Relaxed surfaces of MgTi3N4 (Cmmm)

Miller indices refer to the conventional cell with roughly a = 6.0 Å, b = 8.5 Å, c = 3.0 Å. A slab's termination, or an adsorbate's site, needn't be the most stable one. Unless it was free, the lattice is the bulk crystal's, which may come from another functional.

A (201) slab with H added as an adsorbate (HMg4N16Ti12), relaxed in RPBE with the first 16 atoms held:
33
Lattice="6.066 0 0 0.0045 6.066 0 0 0 21.2132" pbc="T T F"
Mg 1.482 1.481 6.063
N 3.064 3.061 6.124
N 6.031 3.061 6.136
N 3.065 6.029 6.136
N 6.009 6.004 6.057
Ti 4.52 1.529 6.289
Ti 1.532 4.519 6.289
Ti 4.583 4.579 6.276
N 4.531 4.528 8.22
Ti 2.981 0.056 8.339
N 1.527 1.526 8.302
N 4.546 1.518 8.256
Ti 0.058 2.98 8.339
Ti 3.021 3.019 8.28
N 1.521 4.545 8.256
Mg 6.067 6.062 8.294
Ti 1.543 1.542 10.418
Ti 4.49 1.583 10.365
N 3.047 3.045 10.428
Ti 1.586 4.488 10.365
Mg 4.561 4.558 10.382
N 0.01 0.01 10.509
N 3.047 0.002 10.458
N 0.005 3.047 10.458
Ti 0.042 0.042 12.41
Ti 2.958 0.083 12.419
Ti 0.085 2.958 12.419
N 1.507 1.506 12.603
N 4.614 1.507 12.612
Mg 3.063 3.06 12.623
N 1.51 4.613 12.612
N 4.595 4.591 12.848
H 4.619 4.616 13.882

A (201) slab with H added as an adsorbate (HMg4N16Ti12), relaxed in RPBE with the first 16 atoms held:
33
Lattice="6.066 0 0 0.0045 6.066 0 0 0 21.2132" pbc="T T F"
Mg 1.482 1.481 6.063
N 3.064 3.061 6.124
N 6.031 3.061 6.136
N 3.065 6.029 6.136
N 6.009 6.004 6.057
Ti 4.52 1.529 6.289
Ti 1.532 4.519 6.289
Ti 4.583 4.579 6.276
N 4.531 4.528 8.22
Ti 2.981 0.056 8.339
N 1.527 1.526 8.302
N 4.546 1.518 8.256
Ti 0.058 2.98 8.339
Ti 3.021 3.019 8.28
N 1.521 4.545 8.256
Mg 6.067 6.062 8.294
Ti 4.53 1.605 10.397
N 0.023 3.041 10.447
N 3.022 3.033 10.42
Ti 1.542 4.474 10.391
Mg 4.568 4.553 10.433
N 0.025 0.044 10.502
N 3.035 0.017 10.455
Ti 1.527 1.56 10.459
Ti 0.001 0.041 12.45
Ti 3.047 0.006 12.41
N 1.516 1.445 12.532
N 4.569 1.477 12.562
N 1.493 4.606 12.566
Mg 3.035 3.045 12.727
Ti 6.04 3.139 12.655
N 4.608 4.61 12.654
H 0.153 2.954 14.401
